Relaxed structures from a DFT study of these cases:
- Mo(C6H6)2 adsorbed on a full inhibitor layer of acetic acid (bound by AcOH → C2H3O2* + ½ H2; 7.4 per nm²) on bare W(110)
- the reaction [C2H3O2]* + Mo(C6H6)2 → [C2H3O2]Mo(C6H6)* + C6H6 at a full inhibitor layer of acetic acid (bound by AcOH → C2H3O2* + ½ H2; 7.4 per nm²) on bare W(110)
- the reaction Mo(C6H6)2 → C12H11Mo* + H* (by C-H scission) at a full inhibitor layer of acetic acid (bound by AcOH → C2H3O2* + ½ H2; 7.4 per nm²) on bare W(110)
- the reaction Mo(C6H6)2 → Mo(C6H6)* + C6H6* at a full inhibitor layer of acetic acid (bound by AcOH → C2H3O2* + ½ H2; 7.4 per nm²) on bare W(110)
- Mo(C6H6)2 adsorbed on a full inhibitor layer of acetic acid (bound by AcOH → C2H3O2* + ½ H2; 7.4 per nm²), less one molecule per cell, on bare W(110)
- the reaction [C2H3O2]* + Mo(C6H6)2 → [C2H3O2]Mo(C6H6)* + C6H6 at a full inhibitor layer of acetic acid (bound by AcOH → C2H3O2* + ½ H2; 7.4 per nm²), less one molecule per cell, on bare W(110)
- the reaction Mo(C6H6)2 → C12H11Mo* + H* (by C-H scission) at a full inhibitor layer of acetic acid (bound by AcOH → C2H3O2* + ½ H2; 7.4 per nm²), less one molecule per cell, on bare W(110)
- the reaction Mo(C6H6)2 → Mo(C6H6)* + C6H6* at a full inhibitor layer of acetic acid (bound by AcOH → C2H3O2* + ½ H2; 7.4 per nm²), less one molecule per cell, on bare W(110)

They can include metastable forms and reference structures, such as a clean host or a free molecule. Learned potentials proposed many of the starting structures, and made any amorphous part.

A slab (C32H42MoO20W84), relaxed in r2SCAN+rVV10 with the first 42 atoms held:
179
Lattice="12.9382 0 0 -5.9863 11.47 0 0 0 30" pbc="T T F"
W 3.862 0.273 6
W 11.586 0.819 6
W 6.373 1.365 6
W 1.159 1.912 6
W 8.883 2.458 6
W 3.669 3.004 6
W -1.545 3.55 6
W 6.179 4.096 6
W 0.965 4.643 6
W 8.69 5.189 6
W 3.476 5.735 6
W -1.738 6.281 6
W 5.986 6.827 6
W 0.772 7.374 6
W 8.497 7.92 6
W 3.283 8.466 6
W -1.931 9.012 6
W 5.793 9.558 6
W 0.579 10.104 6
W -4.635 10.651 6
W 3.09 11.197 6
W 0 0 8.235
W 7.724 0.546 8.235
W 2.51 1.092 8.235
W 10.235 1.639 8.235
W 5.021 2.185 8.235
W -0.193 2.731 8.235
W 7.531 3.277 8.235
W 2.317 3.823 8.235
W 10.042 4.37 8.235
W 4.828 4.916 8.235
W -0.386 5.462 8.235
W 7.338 6.008 8.235
W 2.124 6.554 8.235
W -3.09 7.101 8.235
W 4.635 7.647 8.235
W -0.579 8.193 8.235
W 7.145 8.739 8.235
W 1.931 9.285 8.235
W -3.283 9.832 8.235
W 4.441 10.378 8.235
W -0.772 10.924 8.235
W 5.967 6.814 10.447
W 3.861 0.273 10.472
W 11.589 0.815 10.469
W 6.374 1.365 10.486
W 1.158 1.916 10.469
W 8.885 2.457 10.464
W 3.673 3.006 10.471
W -1.555 3.552 10.463
W 6.174 4.091 10.477
W 0.966 4.639 10.472
W 8.677 5.195 10.467
W 3.464 5.715 10.456
W -1.736 6.286 10.468
W 0.773 7.367 10.481
W 8.495 7.923 10.462
W 3.282 8.462 10.465
W -1.929 9.013 10.454
W 5.809 9.576 10.454
W 0.582 10.106 10.467
W -4.618 10.67 10.455
W 3.094 11.195 10.458
W 4.66 7.66 12.546
W 7.143 8.748 12.546
W 7.738 0.535 12.688
W 2.533 1.077 12.681
W 10.212 1.644 12.673
W 5.021 2.193 12.699
W -0.189 2.726 12.655
W 7.516 3.286 12.667
W 2.309 3.831 12.699
W 10.037 4.363 12.664
W 4.812 4.95 12.706
W -0.401 5.472 12.677
W 7.332 6.019 12.679
W 2.142 6.549 12.681
W -3.112 7.118 12.674
W -0.587 8.189 12.682
W 1.963 9.266 12.667
W -3.297 9.826 12.684
W 4.452 10.369 12.691
W -0.749 10.898 12.662
W 6.942 11.465 12.681
O 10.244 1.898 14.746
O -0.027 2.817 14.725
O 7.333 3.212 14.736
O 10.023 4.117 14.74
O 4.853 5.153 14.729
O 7.562 6.184 14.74
O -3.3 6.979 14.749
O -0.641 7.921 14.747
O -0.544 10.957 14.729
O 7.504 0.338 14.77
O 2.53 0.81 14.762
O 5.27 2.366 14.802
O 2.042 3.637 14.771
O -0.421 5.702 14.754
O 2.313 6.859 14.794
O 1.993 9.064 14.753
O -3.281 10.057 14.756
O 4.635 10.501 14.756
O 6.728 11.274 14.773
C 10.152 3.011 15.342
C 1.011 3.185 15.348
C 0.506 11.308 15.344
C 6.304 2.832 15.367
C 8.591 6.595 15.35
C -0.599 6.808 15.351
C 2.217 7.986 15.373
C 5.67 10.899 15.364
C -3.338 11.167 15.358
C 4.634 5.678 15.852
O 5.08 6.795 16.227
H 3.837 3.841 16.606
H 2.723 5.18 16.582
C 10.2 3.039 16.835
C 0.978 3.08 16.841
C 3.754 4.908 16.8
C 8.547 6.651 16.842
C -0.759 6.785 16.832
C 0.511 11.109 16.827
C 6.363 2.96 16.86
C 2.424 8.089 16.855
C 5.652 10.84 16.854
C -3.277 11.158 16.852
H 3.425 8.539 17.047
H 0.138 10.106 17.038
H 0.246 2.33 17.134
H 6.504 4.012 17.124
H -1.578 6.117 17.099
H 3.134 0.62 17.22
H 10.349 2.041 17.24
H 7.229 2.409 17.23
H 1.959 2.824 17.236
H 9.267 3.458 17.216
H -1.929 3.698 17.157
H 8.994 5.74 17.25
H 7.511 6.715 17.171
H -3.809 7.497 17.205
H -0.965 7.782 17.216
H 5.909 9.82 17.161
H -2.69 10.306 17.193
H 4.645 11.045 17.216
H -4.291 11.059 17.249
H 1.51 11.246 17.238
H 12.354 0.067 17.287
H 5.806 0.339 17.296
H 5.461 2.583 17.336
H 0.672 4.039 17.269
H 0.14 6.391 17.308
H 1.718 8.787 17.297
H 2.3 7.121 17.36
H 4.004 5.041 17.891
Mo 4.42 7.003 18.329
H 6.962 8.453 18.787
C 6.114 7.987 19.278
H 4.905 9.802 19.286
H 7.029 5.999 19.377
C 6.154 6.597 19.606
C 4.947 8.755 19.56
H -0.811 3.41 19.685
C -0.939 4.475 19.847
H 9.853 4.369 19.856
H 1.174 4.885 19.883
C -2.218 5.014 19.942
C 0.174 5.3 19.963
C 3.804 8.125 20.135
C 5.004 5.987 20.187
C -2.385 6.378 20.154
C 0.008 6.664 20.176
H -3.382 6.797 20.233
C -1.27 7.202 20.273
H 0.879 7.306 20.257
H 2.894 8.698 20.28
H 5 4.916 20.362
H -1.4 8.265 20.442
C 3.835 6.748 20.474
H 2.959 6.266 20.89

A slab (C26H36MoO20W84), relaxed in r2SCAN+rVV10 with the first 42 atoms held:
167
Lattice="12.9382 0 0 -5.9863 11.47 0 0 0 30" pbc="T T F"
W 3.862 0.273 6
W 11.586 0.819 6
W 6.373 1.365 6
W 1.159 1.912 6
W 8.883 2.458 6
W 3.669 3.004 6
W -1.545 3.55 6
W 6.179 4.096 6
W 0.965 4.643 6
W 8.69 5.189 6
W 3.476 5.735 6
W -1.738 6.281 6
W 5.986 6.827 6
W 0.772 7.374 6
W 8.497 7.92 6
W 3.283 8.466 6
W -1.931 9.012 6
W 5.793 9.558 6
W 0.579 10.104 6
W -4.635 10.651 6
W 3.09 11.197 6
W 0 0 8.235
W 7.724 0.546 8.235
W 2.51 1.092 8.235
W 10.235 1.639 8.235
W 5.021 2.185 8.235
W -0.193 2.731 8.235
W 7.531 3.277 8.235
W 2.317 3.823 8.235
W 10.042 4.37 8.235
W 4.828 4.916 8.235
W -0.386 5.462 8.235
W 7.338 6.008 8.235
W 2.124 6.554 8.235
W -3.09 7.101 8.235
W 4.635 7.647 8.235
W -0.579 8.193 8.235
W 7.145 8.739 8.235
W 1.931 9.285 8.235
W -3.283 9.832 8.235
W 4.441 10.378 8.235
W -0.772 10.924 8.235
W 5.967 6.813 10.446
W 3.861 0.273 10.472
W 11.59 0.815 10.471
W 6.374 1.366 10.487
W 1.158 1.916 10.471
W 8.886 2.456 10.465
W 3.674 3.007 10.471
W -1.554 3.552 10.464
W 6.173 4.09 10.476
W 0.966 4.639 10.472
W 8.678 5.194 10.465
W 3.465 5.714 10.457
W -1.735 6.286 10.468
W 0.772 7.367 10.48
W 8.497 7.924 10.462
W 3.282 8.462 10.463
W -1.929 9.013 10.455
W 5.81 9.576 10.454
W 0.581 10.106 10.465
W -4.617 10.67 10.456
W 3.095 11.195 10.458
W 4.662 7.66 12.541
W 7.143 8.749 12.546
W 7.738 0.535 12.687
W 2.532 1.077 12.682
W 10.213 1.646 12.676
W 5.022 2.196 12.7
W -0.188 2.726 12.661
W 7.517 3.285 12.667
W 2.309 3.833 12.698
W 10.039 4.364 12.661
W 4.808 4.951 12.722
W -0.398 5.473 12.676
W 7.334 6.016 12.668
W 2.141 6.547 12.677
W -3.106 7.12 12.672
W -0.586 8.188 12.686
W 1.961 9.266 12.66
W -3.298 9.826 12.687
W 4.453 10.368 12.692
W -0.751 10.897 12.661
W 6.94 11.465 12.686
O -0.016 2.823 14.732
O 7.345 3.196 14.737
O 10.013 4.129 14.738
O 4.83 5.203 14.725
O 7.574 6.157 14.726
O 2.009 9.063 14.737
O -0.546 10.944 14.725
O 7.504 0.319 14.771
O 2.524 0.812 14.763
O 10.231 1.909 14.753
O 5.283 2.351 14.802
O 2.05 3.653 14.768
O -0.403 5.699 14.758
O 2.359 6.864 14.773
O -3.292 6.98 14.755
O -0.624 7.918 14.762
O -3.291 10.058 14.761
O 4.625 10.512 14.76
O 6.717 11.285 14.779
C 10.119 3.022 15.344
C 1.024 3.198 15.349
C 8.594 6.583 15.336
C 0.512 11.271 15.34
C 6.332 2.779 15.37
C -0.565 6.803 15.357
C 2.293 7.995 15.351
C 5.652 10.928 15.37
C -3.355 11.169 15.361
C 4.782 5.557 15.937
O 5.39 6.587 16.366
H 3.902 3.706 16.51
C 1.01 3.098 16.843
C 10.135 3.052 16.839
H 2.916 5.12 16.768
C 8.509 6.71 16.818
C 2.658 8.097 16.795
C 0.537 10.999 16.811
C 6.433 2.799 16.866
C 3.934 4.735 16.857
C -0.669 6.776 16.85
H 3.709 8.401 16.85
C 5.618 10.923 16.86
C -3.325 11.164 16.856
H 0.258 9.955 16.959
H 8.063 7.709 17.08
H 3.173 0.583 17.225
H 9.991 2.055 17.25
H 7.311 2.226 17.165
H 0.261 2.374 17.155
H 1.989 2.812 17.219
H 11.102 3.438 17.17
H 9.363 3.73 17.204
H 6.582 3.827 17.212
H -1.294 5.935 17.154
H 7.933 5.866 17.249
H -1.079 7.712 17.222
H 5.979 9.947 17.218
H -2.836 10.261 17.218
H 4.594 11.049 17.208
H -4.352 11.181 17.231
H 1.521 11.195 17.231
H 5.772 0.136 17.317
H 12.25 0.229 17.268
H 5.543 2.393 17.338
H 0.753 4.073 17.269
H 0.322 6.624 17.285
H -3.448 6.725 17.284
H 2.575 7.14 17.303
H 2.062 8.854 17.296
H 4.272 4.819 17.889
Mo 6.317 7.082 18.159
H 4.463 9.196 19.14
C 5.17 8.432 19.443
H 6.899 9.765 19.372
H 3.682 6.844 19.536
C 6.557 8.757 19.575
C 4.726 7.102 19.675
C 5.68 6.09 19.99
C 7.494 7.759 19.952
H 8.549 8.001 19.999
H 5.366 5.056 20.09
C 7.061 6.422 20.134
H 7.784 5.639 20.33
